Relaxed point defects in MnAlK2O4 (I-4)

Each is one defect in a periodic cell, named by the atoms that it adds and removes. Nearby atoms may have rearranged, and its site needn't be the most stable one. Unless it was free, the lattice is the bulk crystal's, which may come from another functional.

One O vacancy (Al16K32Mn16O63), relaxed in r2SCAN+U:
127
Lattice="11.5554 0 0 0 11.5554 0 11.5554 11.5554 13.8364" pbc="T T T"
K 8.608 2.883 0.025
K 8.631 8.698 0
O 4.981 4.173 0.596
O 10.837 4.224 0.639
O 6.439 1.597 0.713
O 6.459 7.35 0.747
O 5.12 9.975 0.745
O 0.659 7.421 0.757
O 10.728 9.971 0.975
Al 5.742 2.945 1.634
K 2.908 5.817 1.722
Al 5.785 8.659 1.733
K 8.631 5.781 1.754
Al 11.516 8.669 1.826
K 2.985 11.472 1.765
K 8.604 11.524 1.775
Al 11.327 3.199 1.906
O 10.262 13.54 2.378
O 7.042 3.674 2.521
O 4.439 2.224 2.635
O 12.838 3.529 2.62
O 4.476 7.973 2.711
O 7.092 9.308 2.738
O 12.866 9.344 2.767
O 10.3 7.906 2.862
K 5.81 11.585 3.434
K 5.809 5.785 3.487
Mn 8.682 8.62 3.505
Mn 2.911 8.667 3.484
K 11.49 11.502 3.534
Mn 2.91 14.424 3.465
Mn 8.622 14.401 3.451
K 11.637 5.861 3.621
O 3.563 4.47 4.172
O 8.01 7.025 4.231
O 3.617 10.261 4.194
O 13.771 12.834 4.164
O 9.531 4.452 4.276
O 13.802 7.089 4.25
O 9.326 10.203 4.301
O 7.907 12.811 4.403
Al 8.761 5.736 5.206
Al 14.483 5.767 5.206
K 5.811 8.664 5.205
Al 14.47 11.549 5.185
K 5.821 14.44 5.167
K 11.56 8.685 5.254
Al 8.637 11.507 5.29
K 11.537 14.408 5.274
O 15.797 6.448 6.166
O 10.018 6.497 6.218
O 13.172 10.874 6.177
O 9.991 12.203 6.222
O 15.771 12.257 6.151
O 7.431 16.638 6.195
O 13.176 16.638 6.183
O 7.388 10.783 6.327
K 14.456 8.649 6.91
Mn 17.342 11.541 6.931
K 8.66 14.404 6.876
K 14.468 14.434 6.946
Mn 5.828 17.321 6.915
Mn 11.585 17.333 6.948
K 8.685 8.621 6.968
Mn 11.577 11.539 6.951
O 10.87 15.738 7.639
O 16.666 15.732 7.616
O 12.282 7.347 7.733
O 6.462 7.36 7.697
O 10.895 9.944 7.664
O 16.609 9.971 7.683
O 6.469 13.126 7.691
O 12.257 13.142 7.681
Al 11.547 14.45 8.643
Al 17.34 14.451 8.636
K 8.677 17.325 8.648
Al 11.564 8.665 8.68
Al 17.322 8.674 8.661
K 8.666 11.551 8.657
K 14.443 11.566 8.653
K 14.48 17.351 8.653
O 10.237 13.777 9.621
O 16.012 13.796 9.614
O 12.836 15.159 9.633
O 18.62 15.178 9.62
O 12.835 9.389 9.68
O 18.614 9.364 9.657
O 10.25 19.543 9.653
O 16.013 19.553 9.653
K 17.288 11.56 10.336
Mn 14.427 8.693 10.393
Mn 20.21 8.681 10.382
K 11.546 11.605 10.39
Mn 14.433 14.486 10.368
Mn 20.192 14.46 10.355
K 11.552 17.36 10.35
K 17.336 17.358 10.379
O 19.453 12.859 11.004
O 9.351 10.274 11.105
O 13.752 12.91 11.131
O 9.345 16.046 11.114
O 15.111 16.078 11.118
O 13.72 18.67 11.143
O 19.522 18.65 11.12
O 15.097 10.279 11.159
Al 20.201 11.621 12.029
K 11.478 14.511 12
Al 14.448 11.615 12.123
K 17.317 14.458 12.065
Al 20.208 17.346 12.1
Al 14.441 17.377 12.114
K 11.527 20.249 12.101
K 17.326 20.239 12.111
O 21.524 12.405 12.881
O 18.945 10.918 13.066
O 15.767 12.3 13.08
O 13.144 16.693 13.12
O 18.902 16.657 13.074
O 15.735 18.086 13.089
O 21.518 18.069 13.07
O 13.19 11.066 13.215
Mn 17.345 11.577 13.803
K 14.382 14.452 13.823
Mn 17.308 17.338 13.819
Mn 11.553 17.421 13.803
K 14.418 20.286 13.831
Mn 22.954 23.052 13.794
